Relaxed surfaces of Mg2Sn3O8 (P63mc)

Miller indices refer to the conventional cell with roughly a = 6.3 Å, c = 9.5 Å. A slab's termination, or an adsorbate's site, needn't be the most stable one. Unless it was free, the lattice is the bulk crystal's, which may come from another functional.

A (10-10) slab (8 Mg, 32 O and 12 Sn atoms), relaxed in r2SCAN+rVV10:
52
Lattice="6.2364 0 0 0 9.2559 0 0 0 25.1218" pbc="T T F"
O 0 5.396 6.897
O 3.118 5.085 7.247
Sn 1.512 6.043 8.014
Sn 4.725 6.043 8.014
O 1.711 2.108 8.196
O 4.525 2.108 8.196
Mg 3.118 3.448 8.829
O 0 7.186 8.835
O 3.118 7.228 8.82
Sn 0 1.544 8.958
Mg 3.118 0.791 9.064
O 1.706 4.902 9.702
O 4.53 4.902 9.702
O 1.363 0.256 10.034
O 4.874 0.256 10.034
O 3.118 2.315 10.71
Sn 3.118 6.168 10.704
Mg 0 8.101 10.727
O 0 2.577 10.833
Mg 0 4.575 10.758
O 1.521 7.035 11.595
O 4.715 7.035 11.595
Sn 1.571 1.425 11.731
Sn 4.665 1.425 11.731
O 0 0.261 12.425
O 3.118 5.033 12.448
O 3.118 0.405 12.673
O 0 4.889 12.697
Sn 1.571 6.053 13.391
Sn 4.665 6.053 13.391
O 1.521 2.407 13.527
O 4.715 2.407 13.527
O 0 7.204 14.289
Sn 3.118 1.54 14.418
Mg 0 3.473 14.395
O 3.118 6.943 14.412
Mg 0 9.203 14.364
O 1.363 4.884 15.088
O 4.874 4.884 15.088
O 1.706 0.274 15.42
O 4.53 0.274 15.42
Mg 3.118 5.419 16.058
Sn 0 6.172 16.164
O 0 2.558 16.287
O 3.118 2.6 16.302
Mg 3.118 8.076 16.293
O 1.711 6.736 16.926
O 4.525 6.736 16.926
Sn 1.512 1.415 17.107
Sn 4.725 1.415 17.107
O 3.118 0.457 17.875
O 0 0.768 18.225

A (10-10) slab (12 Mg, 48 O and 18 Sn atoms), relaxed in r2SCAN+rVV10 with the first 38 atoms held:
78
Lattice="6.2364 0 0 0 9.2559 0 0 0 30.5227" pbc="T T F"
O 1.534 7.066 11.646
O 4.703 7.066 11.646
Sn 1.58 1.49 11.673
Sn 4.656 1.49 11.673
O 0 0.307 12.363
O 3.118 0.42 12.561
O 3.118 5.048 12.561
O 0 4.935 12.759
Sn 1.58 6.117 13.449
Sn 4.656 6.117 13.449
O 1.534 2.438 13.476
O 4.703 2.438 13.476
Sn 3.118 1.49 14.337
Mg 0 0.025 14.361
Mg 0 3.469 14.361
O 3.118 7.066 14.391
O 0 7.235 14.361
O 1.387 4.935 15.162
O 4.849 4.935 15.162
O 1.731 0.307 15.36
O 4.506 0.307 15.36
O 0 2.438 16.132
O 3.118 2.607 16.161
Mg 3.118 4.653 16.161
Sn 0 6.117 16.186
Mg 3.118 8.096 16.161
O 1.585 7.066 17.047
O 4.652 7.066 17.047
Sn 1.538 1.49 17.074
Sn 4.698 1.49 17.074
O 3.118 0.307 17.763
O 0 0.42 17.962
O 0 5.048 17.962
O 3.118 4.935 18.16
Sn 1.538 6.117 18.85
Sn 4.698 6.117 18.85
O 1.585 2.438 18.877
O 4.652 2.438 18.877
O 0 5.433 6.949
O 3.118 5.115 7.296
Sn 1.513 6.082 8.066
Sn 4.724 6.082 8.066
O 1.711 2.159 8.154
O 4.526 2.159 8.154
Mg 3.118 3.491 8.803
Sn 0 1.595 8.918
O 0 7.215 8.889
O 3.118 7.253 8.869
Mg 3.118 0.837 9.018
O 1.706 4.937 9.75
O 4.53 4.937 9.75
O 1.363 0.307 9.989
O 4.873 0.307 9.989
O 3.118 2.386 10.656
Mg 0 8.155 10.749
O 0 2.636 10.795
Mg 0 4.632 10.807
Sn 3.118 6.171 10.764
Mg 3.118 0.004 19.716
O 3.118 7.264 19.728
Sn 0 1.543 19.758
Mg 3.118 3.527 19.774
O 0 7.014 19.867
O 1.755 4.935 20.533
O 4.482 4.935 20.533
O 1.412 0.309 20.772
O 4.824 0.309 20.772
Mg 0 5.465 21.505
O 3.118 2.587 21.633
Sn 3.118 6.223 21.605
O 0 2.625 21.654
Mg 0 8.119 21.72
O 1.407 6.787 22.368
O 4.829 6.787 22.368
Sn 1.605 1.454 22.457
Sn 4.631 1.454 22.457
O 0 0.487 23.227
O 3.118 0.805 23.573

A (0001) slab (8 Mg, 32 O and 12 Sn atoms), relaxed in r2SCAN+rVV10 with the first 26 atoms held:
52
Lattice="6.2364 0 0 -3.1182 5.4009 0 0 0 31.6476" pbc="T T F"
Mg 0 3.601 11.788
O 3.118 0.198 12.07
O 1.731 2.601 12.07
O 4.506 2.601 12.07
O 0 0 12.183
Sn 1.538 0.888 13.253
Sn 4.698 0.888 13.253
Sn 3.118 3.625 13.253
O 0 1.83 14.201
O -1.534 4.486 14.201
O 1.534 4.486 14.201
O 3.118 1.8 14.37
Mg 0 3.601 15.232
Mg 3.118 1.8 16.416
O -1.387 2.8 16.698
O 1.387 2.8 16.698
O 0 5.203 16.698
O 0 0 16.811
Sn 0 1.776 17.881
Sn -1.58 4.513 17.881
Sn 1.58 4.513 17.881
O 1.585 0.915 18.829
O 4.652 0.915 18.829
O 3.118 3.571 18.829
O 0 3.601 18.998
Mg 3.118 1.8 19.86
O 0 0 7.541
O -1.448 2.764 7.509
O 1.448 2.764 7.509
O 0 5.273 7.509
Mg 3.118 1.8 7.699
Sn 0 1.797 8.56
Sn -1.562 4.502 8.56
Sn 1.562 4.502 8.56
O 1.593 0.92 9.563
O 4.643 0.92 9.563
O 3.118 3.562 9.563
O 0 3.601 9.76
Mg 3.118 1.8 10.601
Mg 0 3.601 20.936
O 3.118 0.151 21.441
O 1.69 2.625 21.441
O 4.546 2.625 21.441
O 0 0 21.595
Sn 1.554 0.897 22.628
Sn 4.682 0.897 22.628
Sn 3.118 3.606 22.628
O 0 1.761 23.685
O 3.118 1.8 23.679
O -1.594 4.521 23.685
O 1.594 4.521 23.685
Mg 0 3.601 24.178

A (10-12) slab (12 Mg, 48 O and 18 Sn atoms), relaxed in r2SCAN+rVV10 with the first 28 atoms held:
78
Lattice="6.2364 0 0 0 14.225 0 0 0 24.7539" pbc="T T F"
O 3.118 13.332 10.565
O 0 13.464 10.674
Sn 0 11.352 11.013
O 0 2.272 11.142
Mg 3.118 6.912 11.329
O 3.118 2.195 11.357
O 3.118 9.083 11.4
O 0 9.307 11.357
Sn 1.58 3.565 11.591
Sn 4.656 3.565 11.591
O 3.118 4.897 11.699
O 0 4.985 11.846
Mg 0 0.571 12.228
O 1.585 11.315 12.294
O 4.652 11.315 12.294
Mg 3.118 12.658 12.5
Sn 1.538 9.329 12.747
Sn 4.698 9.329 12.747
O 1.731 7.259 12.964
O 4.506 7.259 12.964
O 1.731 14.221 13.093
O 4.506 14.221 13.093
Sn 3.118 1.542 13.325
Mg 0 6.316 13.399
O 1.534 2.813 13.484
O 4.703 2.813 13.484
O 0 9.231 14.08
O 3.118 9.363 14.189
O 3.118 3.222 7.116
O 3.118 6.497 7.533
O 0 6.403 7.823
O 0 9.033 7.753
O 3.118 13.654 7.809
Sn 3.118 1.517 7.911
O 0 12.997 7.936
Sn 1.585 7.726 8.148
Sn 4.651 7.726 8.148
Mg 0 10.985 8.066
O 3.118 9.078 8.307
Mg 3.118 4.636 8.478
O 1.427 1.204 8.864
O 4.809 1.204 8.864
Mg 0 2.527 9.172
Sn 1.561 13.418 9.222
Sn 4.676 13.418 9.222
O 1.427 11.303 9.418
O 4.81 11.303 9.418
O 1.377 4.109 9.505
O 4.859 4.109 9.505
Sn 0 5.65 9.835
Mg 3.118 10.374 9.942
O 1.556 6.951 9.978
O 4.681 6.951 9.978
Sn 3.118 7.348 14.611
O 3.118 12.376 14.599
O 3.118 5.272 14.682
O 0 12.282 14.696
O 0 4.963 14.884
Mg 0 2.726 15.036
Sn 1.531 13.598 15.107
Sn 4.705 13.598 15.107
O 0 0.724 15.24
O 3.118 0.844 15.354
O 1.469 7.144 15.817
O 4.768 7.144 15.817
Mg 0 8.606 16.02
Sn 1.651 5.122 16.12
Sn 4.586 5.122 16.12
Mg 3.118 11.056 16.348
O 1.447 3.184 16.375
O 4.789 3.184 16.375
O 1.396 10.009 16.585
O 4.84 10.009 16.585
Sn 0 11.416 16.638
Mg 3.118 2.346 16.655
O 1.582 12.699 16.904
O 4.655 12.699 16.904
O 3.118 5.224 17.475

A (10-13) slab (16 Mg, 64 O and 24 Sn atoms), relaxed in r2SCAN+rVV10 with the first 42 atoms held:
104
Lattice="6.2364 0 0 3.1182 18.6601 0 0 0 25.9026" pbc="T T F"
O 3.118 4.916 10.982
O 4.506 14.16 11.031
O 7.967 14.16 11.031
O 4.652 18.27 11.138
O 7.821 18.27 11.138
O 6.236 4.8 11.178
Sn 4.698 16.234 11.208
Sn 7.775 16.234 11.208
Mg 6.236 13.152 11.282
Mg 6.236 0.89 11.593
Mg 3.118 3.04 11.728
Sn 1.538 6.101 11.667
Sn 4.698 6.101 11.667
O 6.236 7.389 12.023
Mg 6.236 9.438 12.039
O 3.118 7.447 12.184
O 1.387 2.313 12.469
O 4.849 2.313 12.469
O 6.236 11.557 12.518
O 3.118 11.785 12.518
O 6.236 15.887 12.499
Sn 3.118 13.858 12.566
O 3.118 15.996 12.631
Sn 6.236 3.788 12.988
O 1.585 5.006 13.385
O 4.652 5.006 13.385
O 6.236 0.226 13.661
O 4.849 9.47 13.71
O 7.624 9.47 13.71
O 4.703 13.58 13.817
O 7.77 13.58 13.817
O 3.118 0.11 13.857
Sn 4.656 11.544 13.887
Sn 7.816 11.544 13.887
Mg 3.118 8.462 13.961
Sn 1.58 1.412 14.346
Sn 4.656 1.412 14.346
Mg 6.236 14.86 14.272
Mg 3.118 17.011 14.407
O 3.118 2.7 14.702
Mg 3.118 4.748 14.718
O 6.236 2.758 14.863
O 3.118 2.333 7.125
O 6.236 2.766 7.092
O 6.236 6.577 7.211
Sn 6.236 4.739 7.66
O 6.236 9.763 8.265
O 1.664 0.1 8.369
O 4.572 0.1 8.369
Sn 1.591 2.179 8.355
Sn 4.646 2.179 8.355
O 3.118 9.63 8.503
O 1.627 4.263 8.639
O 4.609 4.263 8.639
Mg 6.236 7.7 8.779
O 3.118 12.214 8.979
Mg 3.118 5.439 9.063
Sn 4.702 10.844 9.097
Sn 7.771 10.844 9.097
Mg 3.118 18.194 9.17
O 6.236 12.152 9.483
Mg 3.118 14.107 9.591
O 6.236 1.773 9.663
O 1.739 7.032 9.735
O 4.498 7.032 9.735
O 3.118 16.169 9.785
O 6.236 16.415 9.831
Sn 6.236 18.54 9.756
O 3.118 1.973 9.935
Sn 3.118 8.464 10.318
O 4.659 9.737 10.738
O 7.814 9.737 10.738
O 6.236 7.195 15.02
O 3.118 6.88 15.124
O 3.118 11.185 15.13
O 4.814 16.37 15.138
O 7.658 16.37 15.138
O 6.236 11.31 15.24
Sn 6.236 9.255 15.321
Sn 6.236 17.736 15.713
O 1.56 0.422 16.14
O 4.677 0.422 16.14
O 1.723 4.84 16.222
O 4.514 4.84 16.222
O 6.236 14.231 16.259
Mg 6.236 4.123 16.401
Sn 1.48 6.785 16.385
Sn 4.757 6.785 16.385
O 3.118 14.19 16.354
O 1.631 8.809 16.511
O 4.605 8.809 16.511
Mg 3.118 10.237 16.944
Sn 4.677 15.333 17.054
Sn 7.796 15.333 17.054
Mg 3.118 18.477 17.104
O 3.118 16.647 17.519
O 6.236 16.719 17.488
O 6.236 6.444 17.703
O 4.517 11.503 17.721
O 7.955 11.503 17.721
Mg 6.236 12.58 17.749
Sn 3.118 12.872 18.049
O 4.7 14.065 18.592
O 7.773 14.065 18.592

A (20-21) slab (16 Mg, 64 O and 24 Sn atoms), relaxed in r2SCAN+rVV10 with the first 39 atoms held:
104
Lattice="6.2364 0 0 3.1182 19.2837 0 0 0 24.5645" pbc="T T F"
Sn 1.58 9.051 10.622
Sn 4.656 9.051 10.622
Mg 6.236 12.344 10.633
Sn 6.236 18.703 10.588
Sn 1.58 4.111 11.031
Sn 4.656 4.111 11.031
O 6.236 7.723 10.953
Sn 3.118 13.743 11.066
Mg 6.236 1.313 11.165
O 3.118 7.776 11.175
O 4.849 17.282 11.239
O 7.624 17.282 11.239
Mg 6.236 15.649 11.597
O 3.118 4.758 12.201
O 6.236 4.928 12.22
O 4.703 14.412 12.159
O 7.77 14.412 12.159
O 1.387 2.496 12.345
O 4.849 2.496 12.345
O 3.118 12.219 12.472
O 1.534 9.457 12.619
O 4.703 9.457 12.619
O 6.236 12.055 12.63
O 3.118 19.111 12.576
O 6.236 19.265 12.652
Mg 6.236 6.892 12.793
Mg 3.118 1.945 13.225
Sn 3.118 8.305 13.18
Sn 4.656 17.937 13.215
Sn 7.816 17.937 13.215
O 6.236 16.609 13.546
Sn 4.656 12.997 13.624
Sn 7.816 12.997 13.624
Sn 6.236 3.345 13.658
O 1.731 6.884 13.831
O 4.506 6.884 13.831
Mg 6.236 10.198 13.757
O 3.118 16.662 13.768
Mg 3.118 5.251 14.189
O 3.118 1.07 7.14
O 6.236 14.291 7.17
O 1.587 4.288 7.284
O 4.65 4.288 7.284
O 3.118 13.855 7.436
O 6.236 1.444 7.521
O 4.537 10.738 7.474
O 7.936 10.738 7.474
Mg 6.236 3.464 7.894
Mg 3.118 9.274 7.925
Sn 6.236 9.919 8.011
Sn 1.548 0.27 8.056
Sn 4.688 0.27 8.056
O 3.118 18.158 8.238
Sn 3.118 4.695 8.369
Mg 3.118 11.832 8.425
Sn 4.73 14.525 8.437
Sn 7.743 14.525 8.437
O 1.359 8.376 8.639
O 4.877 8.376 8.639
O 6.236 18.167 8.595
Mg 6.236 6.677 9.178
O 6.236 15.231 9.629
O 3.118 15.395 9.608
O 1.611 5.588 9.683
O 4.625 5.588 9.683
O 4.517 12.923 9.711
O 7.956 12.923 9.711
O 3.118 3.253 9.941
O 3.118 10.206 9.9
O 1.518 0.533 10.065
O 4.719 0.533 10.065
O 6.236 3.147 10.066
O 6.236 10.401 10.105
Mg 3.118 17.385 10.159
O 1.544 4.154 14.785
O 4.693 4.154 14.785
O 3.118 13.587 14.817
O 6.236 13.839 14.778
O 4.87 11.382 14.901
O 7.603 11.382 14.901
O 6.236 1.96 15.202
O 3.118 1.735 15.287
O 6.236 8.773 15.281
O 4.623 18.33 15.26
O 7.85 18.33 15.26
O 3.118 8.82 15.352
Mg 6.236 15.703 15.492
Sn 1.522 7.471 15.778
Sn 4.715 7.471 15.778
Sn 3.118 16.941 15.777
Mg 6.236 19.17 15.764
Mg 3.118 11.61 15.999
Sn 1.546 2.908 16.341
Sn 4.691 2.908 16.341
O 3.118 6.316 16.26
Sn 6.236 12.317 16.292
O 4.509 15.729 16.455
O 7.964 15.729 16.455
O 6.236 6.53 16.662
Mg 3.118 14.177 16.805
O 4.514 12.659 17.174
O 7.959 12.659 17.174
O 3.118 3.122 17.519
O 6.236 3.114 17.57

A (11-23) slab (20 Mg, 80 O and 30 Sn atoms), relaxed in r2SCAN+rVV10 with the first 55 atoms held:
130
Lattice="10.8018 0 0 5.4009 13.1598 0 0 0 26.7383" pbc="T T F"
Sn 1.776 4.303 11.21
Sn 6.289 10.868 11.225
Sn 11.69 10.898 11.195
O 2.8 2.485 11.345
Mg 9.001 8.744 11.265
Mg 9.001 0.223 11.52
O 11 8.943 11.466
O 5.401 9.022 11.546
O 8.2 2.241 11.587
O 8.972 4.97 11.884
O 9.887 11.532 11.902
O 15.288 11.568 11.866
O 3.601 5.088 12.004
Sn 4.513 3.18 12.321
Sn 9.914 3.209 12.292
Sn 14.427 9.774 12.307
Mg 1.8 1.056 12.362
O 13.403 7.957 12.442
O 5.401 1.334 12.643
O 10.603 1.255 12.563
Mg 7.201 5.695 12.617
O 8.002 7.712 12.684
O 11.717 3.844 12.999
O 6.316 3.88 12.963
O 7.231 10.442 12.981
O 12.602 10.56 13.101
Sn 7.177 2.086 13.403
Sn 6.289 8.681 13.388
Sn 11.69 8.651 13.418
O 8.2 0.268 13.539
Mg 3.601 6.528 13.459
O 5.599 6.726 13.659
O 10.802 6.806 13.74
Mg 9.001 11.166 13.713
O 2.8 0.024 13.78
O 3.571 2.753 14.077
O 4.486 9.315 14.095
O 9.887 9.351 14.06
O 9.001 2.872 14.197
Sn 4.513 0.993 14.485
Sn 9.914 0.963 14.514
Sn 9.026 7.558 14.5
O 8.002 5.74 14.635
Mg 12.602 11.999 14.555
Mg 1.8 3.478 14.81
O 10.603 12.198 14.756
O 5.401 12.277 14.836
O 2.601 5.496 14.877
O 6.316 1.627 15.192
O 0.915 1.663 15.156
O 12.631 8.225 15.174
O 7.201 8.343 15.294
Sn 6.289 6.435 15.611
Sn 11.69 6.464 15.582
Sn 7.177 13.029 15.596
O 10.562 0.249 7.097
O 14.554 9.347 7.514
Sn 9.009 0.777 8.09
O 13.247 12.295 8.075
O 5.429 5.967 8.219
Sn 4.641 7.865 8.238
O 6.635 8.287 8.315
O 7.957 11.943 8.299
Mg 7.132 10.178 8.479
O 1.883 1.711 8.636
O 7.342 1.742 8.643
Sn 0.991 0.048 8.798
Mg 14.358 10.769 8.871
O 8.273 4.784 9.078
Sn 7.253 6.535 9.151
O 5.539 11.089 9.246
Sn 11.739 13.134 9.151
O 10.817 11.27 9.339
Mg 3.447 2.378 9.428
O 4.527 0.646 9.522
O 2.863 4.375 9.454
O 9.985 0.564 9.774
O 3.585 7.196 9.764
O 9.008 7.281 9.814
Mg 7.269 3.214 10.077
Sn 4.48 5.357 10.059
Sn 9.006 12.002 10.077
Sn 9.881 5.489 10.217
O 5.274 3.439 10.306
O 8.014 10.108 10.258
O 10.763 3.637 10.421
O 13.369 9.883 10.438
O 11.715 6.136 10.636
Mg 12.674 7.875 10.585
O 6.251 6.086 10.802
O 7.228 12.738 10.885
O 12.623 12.676 10.869
Mg 8.946 4.298 15.671
O 8.191 11.241 15.731
O 10.964 4.499 15.763
O 5.339 4.599 15.803
O 13.638 10.975 15.972
Mg 3.733 8.974 16.075
O 8.971 0.472 16.282
O 9.878 7.014 16.262
O 4.521 7.126 16.309
O 3.625 0.716 16.405
Sn 15.413 11.876 16.646
Sn 3.632 5.375 16.74
O 10.706 9.991 16.821
Sn 9.897 11.897 16.764
O 8.007 3.148 16.882
Mg 7.181 9.819 16.872
O 5.262 10.054 16.883
Mg 7.221 1.233 16.965
O 2.358 3.451 17.023
O 7.214 5.857 17.373
O 11.796 12.492 17.367
O 6.25 12.786 17.362
O 12.582 6.104 17.518
Sn 6.361 3.99 17.55
Sn 12.469 10.568 17.642
Mg 3.888 2.325 17.698
Sn 11.493 4.294 17.713
O 13.52 8.904 17.795
O 5.759 2.147 18.006
Mg 8.947 6.739 18.074
O 8.119 8.621 18.059
O 4.471 4.477 18.308
O 9.04 11.375 18.489
O 9.925 4.769 18.603
Sn 9.766 9.502 18.697
Mg 12.255 7.924 18.844
O 10.391 7.625 19.109
O 11.654 9.963 19.392

A (11-20) slab (16 Mg, 64 O and 24 Sn atoms), relaxed in r2SCAN+rVV10:
104
Lattice="9.2559 0 0 0 10.8018 0 0 0 27.1363" pbc="T T F"
O 2.131 0.694 7.162
O 5.013 2.675 7.155
O 0.385 8.127 7.155
O 6.759 10.108 7.162
Sn 5.952 1.081 7.517
Sn 1.324 9.721 7.517
Mg 4.563 3.741 8.801
Mg 9.191 7.061 8.801
O 7.161 1.893 8.925
O 2.62 3.401 8.898
O 7.248 7.4 8.898
O 2.533 8.909 8.925
O 5.069 0.055 9.046
Sn 1.753 1.616 8.952
O 0.149 5.107 8.952
O 4.777 5.695 8.952
Sn 6.381 9.185 8.952
O 0.441 10.747 9.046
Mg 8.158 3.593 9.232
Mg 3.53 7.209 9.232
O 0.37 2.606 10.162
O 4.998 8.195 10.162
Sn 1.499 4.445 10.291
Sn 6.127 6.356 10.291
O 7.009 4.536 10.428
O 2.381 6.266 10.428
O 2.584 0.74 10.534
Sn 6.156 0.995 10.529
Sn 1.528 9.807 10.529
O 7.212 10.062 10.534
O 4.943 2.655 10.615
O 0.315 8.146 10.615
O 2.392 3.469 11.912
O 7.02 7.333 11.912
Mg 0.044 1.739 11.989
Sn 6.035 3.729 12.015
O 0.417 5.275 11.956
O 5.045 5.527 11.956
Sn 1.407 7.073 12.015
Mg 4.672 9.063 11.989
O 4.984 0.252 12.077
Mg 3.485 1.766 12.063
O 7.253 1.907 12.06
O 2.625 8.894 12.06
Mg 8.113 9.036 12.063
O 0.356 10.55 12.077
O 4.919 2.67 13.413
O 0.291 8.132 13.413
Sn 1.514 4.417 13.465
Sn 6.142 6.385 13.465
O 2.442 0.836 13.581
O 7.07 4.565 13.555
O 2.442 6.237 13.555
O 7.07 9.965 13.581
Sn 6.142 0.984 13.672
O 0.291 2.731 13.723
O 4.919 8.071 13.723
Sn 1.514 9.818 13.672
Sn 1.407 1.672 15.121
O 2.625 3.494 15.076
Mg 8.113 3.635 15.073
Mg 4.672 3.662 15.147
O 0.356 5.149 15.059
O 4.984 5.653 15.059
Mg 0.044 7.14 15.147
Mg 3.485 7.167 15.073
O 7.253 7.308 15.076
Sn 6.035 9.129 15.121
O 5.045 0.126 15.181
O 7.02 1.932 15.224
O 2.392 8.869 15.224
O 0.417 10.676 15.181
O 0.315 2.746 16.521
O 4.943 8.056 16.521
Sn 1.528 4.406 16.607
O 7.212 4.661 16.602
O 2.584 6.141 16.602
Sn 6.156 6.396 16.607
O 2.381 0.865 16.709
O 7.009 9.937 16.709
Sn 6.127 0.956 16.845
Sn 1.499 9.846 16.845
O 4.998 2.795 16.975
O 0.37 8.007 16.975
Mg 3.53 1.808 17.904
Mg 8.158 8.994 17.904
O 0.441 5.346 18.09
O 5.069 5.456 18.09
O 4.777 0.294 18.184
O 7.248 1.999 18.238
O 2.533 3.508 18.211
Sn 6.381 3.785 18.185
Sn 1.753 7.017 18.185
O 7.161 7.294 18.211
O 2.62 8.802 18.238
O 0.149 10.508 18.184
Mg 9.191 1.66 18.335
Mg 4.563 9.142 18.335
Sn 1.324 4.32 19.62
Sn 5.952 6.482 19.62
O 0.385 2.726 19.981
O 6.759 4.707 19.974
O 2.131 6.095 19.974
O 5.013 8.076 19.981

A (11-23) slab (20 Mg, 80 O and 30 Sn atoms), relaxed in r2SCAN+rVV10 with the first 55 atoms held:
130
Lattice="10.8018 0 0 5.4009 13.1598 0 0 0 26.7383" pbc="T T F"
Sn 4.513 0.993 11.195
Sn 9.914 0.963 11.225
Sn 9.026 7.558 11.21
O 8.002 5.74 11.345
Mg 12.602 11.999 11.265
Mg 1.8 3.478 11.52
O 10.603 12.198 11.466
O 5.401 12.277 11.546
O 2.601 5.496 11.587
O 6.316 1.627 11.902
O 0.915 1.663 11.866
O 12.631 8.225 11.884
O 7.201 8.343 12.004
Sn 6.289 6.435 12.321
Sn 11.69 6.464 12.292
Sn 7.177 13.029 12.307
Mg 9.001 4.311 12.362
O 8.2 11.212 12.442
O 11 4.51 12.563
O 5.401 4.589 12.643
Mg 14.402 8.95 12.617
O 13.601 10.968 12.684
O 8.972 0.537 12.981
O 4.486 7.135 12.963
O 9.887 7.099 12.999
O 3.601 0.655 13.101
Sn 3.625 5.341 13.403
Sn 9.914 11.906 13.418
Sn 15.315 11.936 13.388
O 2.601 3.523 13.539
Mg 7.201 9.783 13.459
Mg 7.201 1.262 13.713
O 5.203 9.981 13.659
O 10.802 10.061 13.74
O 8.002 3.279 13.78
O 7.231 6.008 14.077
O 6.316 12.57 14.095
O 11.717 12.606 14.06
O 12.602 6.127 14.197
Sn 6.289 4.248 14.485
Sn 11.69 4.218 14.514
Sn 12.578 10.813 14.5
Mg 3.601 2.094 14.555
O 13.601 8.995 14.635
O 5.599 2.293 14.756
O 10.802 2.372 14.836
Mg 9.001 6.733 14.81
O 8.2 8.751 14.877
O 4.486 4.882 15.192
O 9.887 4.918 15.156
O 8.972 11.48 15.174
O 14.402 11.599 15.294
Sn 9.026 3.125 15.596
Sn 4.513 9.69 15.611
Sn 9.914 9.719 15.582
O 10.931 3.873 7.229
O 7.21 12.532 7.575
O 2.887 2.535 8.083
Sn 1.792 4.223 8.157
O 5.399 9.217 8.241
O 8.185 2.763 8.349
Sn 6.078 11.222 8.309
O 14.948 11.558 8.465
O 3.478 5.105 8.704
Mg 1.956 0.847 8.827
Sn 10.028 2.985 8.886
O 13.291 8.056 9.069
Sn 14.337 9.817 9.147
Sn 4.437 3.283 9.19
O 10.841 1.227 9.295
O 5.376 1.447 9.324
O 7.916 7.536 9.434
O 6.218 3.977 9.613
Mg 7.075 5.708 9.562
O 11.58 3.971 9.827
O 7.207 10.462 9.79
O 12.569 10.533 9.86
Sn 6.321 8.654 10.038
Sn 7.233 2.104 10.056
Mg 3.518 6.598 10.159
Sn 11.713 8.763 10.222
O 8.178 0.327 10.308
O 5.517 6.709 10.331
O 10.824 6.88 10.404
O 8.257 13.147 10.443
O 9.856 9.371 10.619
Mg 8.921 11.135 10.574
O 4.507 9.246 10.801
O 3.55 2.769 10.878
O 9.057 2.895 10.882
Mg 12.574 7.576 15.748
O 8.042 1.34 15.765
O 10.588 7.702 15.837
O 5.419 7.887 15.827
O 2.662 1.061 16.037
Mg 7.19 12.203 16.143
O 1.821 3.734 16.306
O 11.731 10.338 16.273
O 6.263 10.428 16.309
O 7.238 3.946 16.402
Sn 0.881 1.944 16.598
O 8.154 6.821 16.699
Sn 7.182 8.658 16.713
Sn 6.315 2.097 16.751
Mg 14.5 13.044 16.771
O 0.214 0.157 16.92
O 2.807 6.458 16.926
O 5.624 0.202 16.976
Mg 3.621 4.575 16.99
O 4.433 2.676 17.364
O 9.996 2.833 17.389
O 14.347 9.209 17.395
O 8.954 9.423 17.436
Sn 4.446 7.324 17.594
Sn 3.831 0.765 17.791
Sn 9.848 6.917 17.802
O 5.091 5.482 18.029
Mg 6.988 5.867 18.024
Mg 12.717 10.258 18.035
O 8.253 12.248 17.951
O 13.552 12.151 18.192
O 6.288 7.891 18.364
O 7.331 1.892 18.528
Mg 9.426 10.873 18.647
Mg 8.671 3.383 18.657
O 8.793 5.322 18.722
O 11.21 7.766 18.754
Sn 11.911 12.996 18.851
O 11.26 11.102 19.109
O 4.809 0.603 19.557

A (10-11) slab (12 Mg, 48 O and 18 Sn atoms), relaxed in r2SCAN+rVV10 with the first 30 atoms held:
78
Lattice="6.2364 0 0 3.1182 10.7164 0 0 0 28.5682" pbc="T T F"
O 3.118 5.635 11.5
O 3.118 2.459 11.765
O 6.236 2.619 11.825
Mg 6.236 10.198 12.079
Sn 6.236 0.735 12.838
Mg 6.236 4.387 12.856
O 4.703 6.917 13.308
O 7.77 6.917 13.308
Sn 3.118 5.664 13.573
Mg 3.118 2.456 13.814
O 3.118 9.633 13.833
O 1.731 4.127 13.862
O 4.506 4.127 13.862
O 6.236 9.435 13.947
O 1.585 1.12 14.06
O 4.652 1.12 14.06
Mg 6.236 7.361 14.592
Sn 4.656 10.109 15.139
Sn 7.816 10.109 15.139
O 6.236 5.579 15.602
O 3.118 5.709 15.712
O 3.118 2.916 15.937
Sn 1.538 4.285 15.937
Sn 4.698 4.285 15.937
O 4.849 8.224 16.023
O 7.624 8.224 16.023
O 6.236 2.913 16.165
O 3.118 10.454 16.43
O 6.236 10.614 16.49
Mg 3.118 7.477 16.743
O 3.118 5.619 7.409
Mg 3.118 7.511 8.361
O 4.503 9.223 8.479
O 7.97 9.223 8.479
Sn 3.118 4.163 8.613
Sn 6.236 8.462 8.909
O 3.118 2.018 9.038
O 4.905 6.779 9.266
O 7.568 6.779 9.266
O 6.236 1.374 9.365
Mg 6.236 5.249 9.429
O 1.432 3.956 9.599
O 4.805 3.956 9.599
Mg 3.118 10.071 9.737
Sn 1.566 2.092 10.421
Sn 4.67 2.092 10.421
O 3.118 8.315 10.935
O 6.236 8.461 11.083
Sn 4.659 7.047 11.278
Sn 7.814 7.047 11.278
O 1.414 0.212 11.379
O 4.823 0.212 11.379
O 6.236 5.691 11.41
Mg 3.118 1.67 17.453
Sn 6.236 8.738 17.481
O 1.606 4.117 18.008
O 4.63 4.117 18.008
Sn 6.236 2.9 18.217
O 6.236 6.889 18.382
Mg 3.118 10.372 18.415
O 1.395 1.333 18.524
O 4.841 1.333 18.524
O 3.118 6.782 18.636
O 4.661 9.107 18.779
O 7.812 9.107 18.779
Mg 3.118 4.645 19.41
Sn 4.765 7.296 19.763
Sn 7.708 7.296 19.763
O 3.118 2.81 20.403
Sn 1.619 1.406 20.542
Sn 4.617 1.406 20.542
O 6.236 2.888 20.466
O 1.698 5.518 20.589
O 4.539 5.518 20.589
O 6.236 0.258 20.831
Mg 6.236 4.818 20.982
O 6.236 7.77 21.031
O 3.118 0.311 21.242
